Relaxed structures: P6222 NbGe2(10-10) on Fm-3m Ag(110)

1 cell of NbGe2(10-10) on 3 of Ag(110), with [1-210] along [1-1-2]; the film is strained by +4.5% and +0.9% in the plane and −1.1% along its normal. The learned potential PET-MAD placed the film on the substrate, for up to three pairs of terminations. DFT then relaxed up to 6 Å on each side of the interface, with the rest of the substrate held and the rest of the film rigid, and the same atoms of each slab alone.

The interface (24 Ag, 18 Ge and 9 Nb atoms), relaxed in r2SCAN+rVV10:
51
Lattice="2.8869 4.0827 0 -5.7737 4.0827 0 0 0 36" pbc="T T F"
Ag -1.443 2.042 6.528
Ag 1.444 2.042 6.528
Ag -1.443 6.125 6.528
Ag -5.771 4.084 7.851
Ag -2.884 4.084 7.851
Ag 0.003 4.084 7.851
Ag -1.439 2.042 9.351
Ag -4.326 6.125 9.351
Ag -1.439 6.125 9.351
Ag 0.001 0.001 10.774
Ag -2.886 4.083 10.774
Ag 0.001 4.083 10.774
Ag 1.442 2.042 12.202
Ag -1.434 2.066 12.223
Ag -1.455 6.1 12.223
Ag 2.884 4.082 13.596
Ag -2.909 4.044 13.682
Ag 0.016 4.121 13.683
Ag 1.437 2.04 15.052
Ag -1.414 2.104 15.134
Ag -1.483 6.063 15.131
Ag 2.878 4.08 16.355
Ag -2.957 3.96 16.581
Ag 0.055 4.208 16.584
Nb 1.433 2.039 17.974
Ge -1.204 2.473 18.31
Ge -1.703 5.671 18.32
Ge -2.891 8.157 19.031
Nb -3.149 3.757 19.747
Nb 0.25 4.378 19.745
Ge -4.336 6.111 20.642
Ge -1.196 2.39 21.175
Ge -1.704 5.748 21.178
Nb -2.893 8.153 21.918
Ge -3.11 3.727 22.589
Ge 0.209 4.409 22.588
Ge -4.336 6.111 23.294
Nb -1.203 2.362 24.033
Nb -1.698 5.775 24.034
Ge -2.89 8.153 24.797
Ge -3.161 3.705 25.454
Ge 0.266 4.436 25.451
Nb 1.435 2.03 26.098
Ge -1.228 2.359 26.821
Ge -1.67 5.781 26.823
Ge -2.892 8.152 27.642
Nb -3.142 3.787 28.226
Nb 0.237 4.346 28.225
Ge -4.331 6.109 28.942
Ge -1.256 2.169 29.495
Ge -1.629 5.961 29.508

The strained slab of P6222 NbGe2(10-10) alone (18 Ge and 9 Nb atoms), relaxed in r2SCAN+rVV10:
27
Lattice="2.8869 4.0827 0 -5.7737 4.0827 0 0 0 25.6" pbc="T T F"
Nb -4.338 6.102 7.068
Ge -1.125 2.566 7.319
Ge -1.778 5.569 7.314
Ge -2.897 8.145 8.052
Nb -3.173 3.698 8.787
Nb 0.269 4.438 8.788
Ge -4.339 6.107 9.666
Ge -1.172 2.398 10.175
Ge -1.732 5.734 10.175
Nb -2.895 8.148 10.941
Ge -3.112 3.713 11.614
Ge 0.208 4.419 11.612
Ge -4.338 6.108 12.329
Nb -1.205 2.359 13.068
Nb -1.699 5.772 13.069
Ge -2.892 8.15 13.832
Ge -3.163 3.702 14.489
Ge 0.264 4.433 14.486
Nb 1.433 2.027 15.133
Ge -1.23 2.356 15.857
Ge -1.672 5.778 15.858
Ge -2.893 8.149 16.677
Nb -3.143 3.784 17.261
Nb 0.235 4.343 17.26
Ge -4.333 6.106 17.977
Ge -1.258 2.166 18.53
Ge -1.631 5.958 18.543

The interface (24 Ag, 18 Ge and 9 Nb atoms), relaxed in r2SCAN+rVV10:
51
Lattice="2.8869 4.0827 0 -5.7737 4.0827 0 0 0 36" pbc="T T F"
Ag -1.443 2.042 6.505
Ag 1.444 2.042 6.505
Ag -1.443 6.125 6.505
Ag -5.771 4.084 7.828
Ag -2.884 4.084 7.828
Ag 0.003 4.084 7.828
Ag -1.439 2.042 9.328
Ag -4.326 6.125 9.328
Ag -1.439 6.125 9.328
Ag 0.001 0.001 10.751
Ag -2.886 4.083 10.751
Ag 0.001 4.083 10.751
Ag -1.444 2.042 12.199
Ag -4.335 6.115 12.178
Ag -1.44 6.134 12.178
Ag -2.882 4.104 13.637
Ag -0.003 4.083 13.611
Ag -2.897 8.144 13.637
Ag -1.448 2.042 15.093
Ag 1.415 2.013 15.068
Ag -1.425 6.153 15.068
Ag -0.006 4.082 16.441
Ag -2.89 4.172 16.507
Ag -2.896 8.076 16.506
Ge 0.144 2.084 17.952
Ge -0.153 6.081 17.952
Ge -2.892 6.125 18.47
Nb -1.654 3.845 19.277
Nb 1.642 4.321 19.276
Ge -4.336 4.083 20.099
Ge 0.219 2.337 20.697
Ge -0.231 5.83 20.696
Nb -2.892 6.125 21.426
Ge -1.691 3.73 22.086
Ge 1.679 4.436 22.087
Ge -4.335 4.084 22.802
Nb 0.241 2.378 23.516
Nb -0.254 5.789 23.515
Ge -2.891 6.128 24.252
Ge -1.653 3.765 24.959
Ge 1.641 4.407 24.961
Nb -4.335 4.083 25.615
Ge 0.244 2.373 26.388
Ge -0.253 5.794 26.39
Ge -2.893 6.124 26.91
Nb -1.703 3.748 27.748
Nb 1.692 4.411 27.746
Ge -4.336 4.089 28.631
Ge 0.286 2.613 29.267
Ge -0.304 5.567 29.258
Nb -2.892 6.129 29.523

The strained slab of P6222 NbGe2(10-10) alone (18 Ge and 9 Nb atoms), relaxed in r2SCAN+rVV10:
27
Lattice="2.8869 4.0827 0 -5.7737 4.0827 0 0 0 25.6" pbc="T T F"
Ge 0.155 2.212 7.036
Ge -0.169 5.943 7.035
Ge -2.893 6.121 7.577
Nb -1.685 3.826 8.326
Nb 1.668 4.33 8.326
Ge -4.338 4.08 9.031
Ge 0.234 2.339 9.695
Ge -0.252 5.82 9.693
Nb -2.896 6.122 10.466
Ge -1.702 3.712 11.08
Ge 1.684 4.449 11.08
Ge -4.339 4.082 11.801
Nb 0.238 2.376 12.525
Nb -0.258 5.787 12.524
Ge -2.894 6.127 13.262
Ge -1.656 3.764 13.969
Ge 1.638 4.406 13.971
Nb -4.338 4.082 14.624
Ge 0.241 2.372 15.397
Ge -0.256 5.793 15.4
Ge -2.896 6.122 15.919
Nb -1.706 3.747 16.757
Nb 1.688 4.41 16.755
Ge -4.34 4.088 17.64
Ge 0.283 2.612 18.276
Ge -0.307 5.566 18.267
Nb -2.895 6.127 18.533
